Relaxed crystal structures

La3SnO (Pm-3m), relaxed in r2SCAN+rVV10:
{"group": "Pm-3m", "cell": {"a": 5.038}, "sites": [["La", "3c", 0, 0.5, 0.5], ["Sn", "1a", 0, 0, 0], ["O", "1b", 0.5, 0.5, 0.5]]}

Ti3GaO (Cmcm), relaxed in r2SCAN+rVV10:
{"group": "Cmcm", "cell": {"a": 3.097, "b": 10.48, "c": 8.209}, "sites": [["Ti", "4c", 0, 0.0424, 0.25], ["Ti", "8f", 0, 0.3693, 0.0417], ["Ga", "4c", 0, 0.746, 0.25], ["O", "4a", 0, 0, 0]]}

Ti3GaO (Pm-3m), relaxed in r2SCAN+rVV10:
{"group": "Pm-3m", "cell": {"a": 4.089}, "sites": [["Ti", "3c", 0, 0.5, 0.5], ["Ga", "1a", 0, 0, 0], ["O", "1b", 0.5, 0.5, 0.5]]}

Ti3GaO (Pm-3m), relaxed in PBEsol:
{"group": "Pm-3m", "cell": {"a": 4.056}, "sites": [["Ti", "3c", 0, 0.5, 0.5], ["Ga", "1a", 0, 0, 0], ["O", "1b", 0.5, 0.5, 0.5]]}

La3HgO (Imma), relaxed in r2SCAN+rVV10:
{"group": "Imma", "cell": {"a": 7.147, "b": 10.052, "c": 7.086}, "sites": [["La", "4e", 0, 0.25, 0.0423], ["La", "8g", 0.25, 0.5204, 0.25], ["Hg", "4e", 0, 0.25, 0.5027], ["O", "4a", 0, 0, 0]]}

La3HgO (Pm-3m), relaxed in r2SCAN+rVV10:
{"group": "Pm-3m", "cell": {"a": 5.03}, "sites": [["La", "3c", 0, 0.5, 0.5], ["Hg", "1a", 0, 0, 0], ["O", "1b", 0.5, 0.5, 0.5]]}

La3MgO (Pm-3m), relaxed in r2SCAN+rVV10:
{"group": "Pm-3m", "cell": {"a": 5.105}, "sites": [["La", "3c", 0, 0.5, 0.5], ["Mg", "1a", 0, 0, 0], ["O", "1b", 0.5, 0.5, 0.5]]}

Nd3MgO (Pm-3m), relaxed in r2SCAN+rVV10:
{"group": "Pm-3m", "cell": {"a": 4.998}, "sites": [["Nd", "3c", 0, 0.5, 0.5], ["Mg", "1a", 0, 0, 0], ["O", "1b", 0.5, 0.5, 0.5]]}

Ti3SnO (Cmcm), relaxed in r2SCAN+rVV10:
{"group": "Cmcm", "cell": {"a": 3.12, "b": 11.163, "c": 8.444}, "sites": [["Ti", "4c", 0, 0.0286, 0.25], ["Ti", "8f", 0, 0.379, 0.0367], ["Sn", "4c", 0, 0.743, 0.25], ["O", "4a", 0, 0, 0]]}

Ti3SnO (Pm-3m), relaxed in r2SCAN+rVV10:
{"group": "Pm-3m", "cell": {"a": 4.195}, "sites": [["Ti", "3c", 0, 0.5, 0.5], ["Sn", "1a", 0, 0, 0], ["O", "1b", 0.5, 0.5, 0.5]]}

Zr3ON (R-3), relaxed in r2SCAN+rVV10:
{"group": "R-3", "cell": {"a": 5.631, "c": 15.659}, "sites": [["Zr", "18f", 0.0033, 0.3404, 0.4181], ["O", "6c", 0, 0, 0.3388], ["N", "6c", 0, 0, 0.1629]]}

Zr3ON (C2/m), no spin, relaxed in r2SCAN+rVV10:
{"group": "C2/m", "cell": {"a": 5.605, "b": 9.712, "c": 5.611, "beta": 110.17}, "sites": [["Zr", "4i", 0.2575, 0, 0.2524], ["Zr", "8j", 0.2531, 0.3293, 0.2577], ["O", "4g", 0, 0.1647, 0], ["N", "4h", 0, 0.6638, 0.5]]}
